Relaxed crystal structures

KCdGeAs2 (P-1), relaxed in r2SCAN+rVV10:
{"group": "P-1", "cell": {"a": 7.96, "b": 8.376, "c": 8.704, "alpha": 71.16, "beta": 75.23, "gamma": 73.76}, "sites": [["K", "2i", 0.0442, 0.2299, 0.1777], ["K", "2i", 0.0601, 0.1942, 0.6899], ["Cd", "2i", 0.4749, 0.8286, 0.6664], ["Cd", "2i", 0.4934, 0.8987, 0.1855], ["Ge", "2i", 0.3397, 0.5515, 0.5268], ["Ge", "2i", 0.4537, 0.5857, 0.0995], ["As", "2i", 0.2494, 0.4444, 0.3333], ["As", "2i", 0.2577, 0.8704, 0.465], ["As", "2i", 0.2704, 0.4088, 0.8206], ["As", "2i", 0.291, 0.8725, 0.9666]]}

RbCdGeAs2 (P-1), relaxed in r2SCAN+rVV10:
{"group": "P-1", "cell": {"a": 8.245, "b": 8.446, "c": 8.75, "alpha": 71.27, "beta": 75.53, "gamma": 73.67}, "sites": [["Rb", "2i", 0.0472, 0.2281, 0.1783], ["Rb", "2i", 0.0604, 0.1947, 0.6876], ["Cd", "2i", 0.4726, 0.8259, 0.6686], ["Cd", "2i", 0.4947, 0.8984, 0.1863], ["Ge", "2i", 0.3455, 0.5513, 0.5254], ["Ge", "2i", 0.4562, 0.5858, 0.0989], ["As", "2i", 0.2608, 0.445, 0.3308], ["As", "2i", 0.2677, 0.8674, 0.4637], ["As", "2i", 0.2795, 0.4088, 0.8172], ["As", "2i", 0.3008, 0.8715, 0.966]]}

AuGeAs (C2), relaxed in r2SCAN+rVV10:
{"group": "C2", "cell": {"a": 7.385, "b": 6.268, "c": 6.325, "beta": 119.12}, "sites": [["Au", "4c", 0.2485, 0, 0.2471], ["Ge", "4c", 0.1886, 0.3685, 0.0804], ["As", "4c", 0.1884, 0.1263, 0.5869]]}

KGe3As3 (Pnma), relaxed in HSEsol:
{"group": "Pnma", "cell": {"a": 9.871, "b": 3.784, "c": 19.389}, "sites": [["K", "4c", 0.2699, 0.25, 0.053], ["Ge", "4c", -0.0267, 0.25, 0.6335], ["Ge", "4c", 0.3605, 0.25, 0.3419], ["Ge", "4c", 0.3672, 0.25, 0.7473], ["As", "4c", -0.0103, 0.25, 0.8631], ["As", "4c", 0.1636, 0.25, 0.4147], ["As", "4c", 0.2861, 0.25, 0.224]]}

CuGeAsTe (R3m), relaxed in r2SCAN+rVV10:
{"group": "R3m", "cell": {"a": 4.093, "c": 20.027}, "sites": [["Cu", "3a", 0, 0, 0], ["Ge", "3a", 0, 0, 0.4977], ["As", "3a", 0, 0, 0.1166], ["Te", "3a", 0, 0, 0.6277]]}
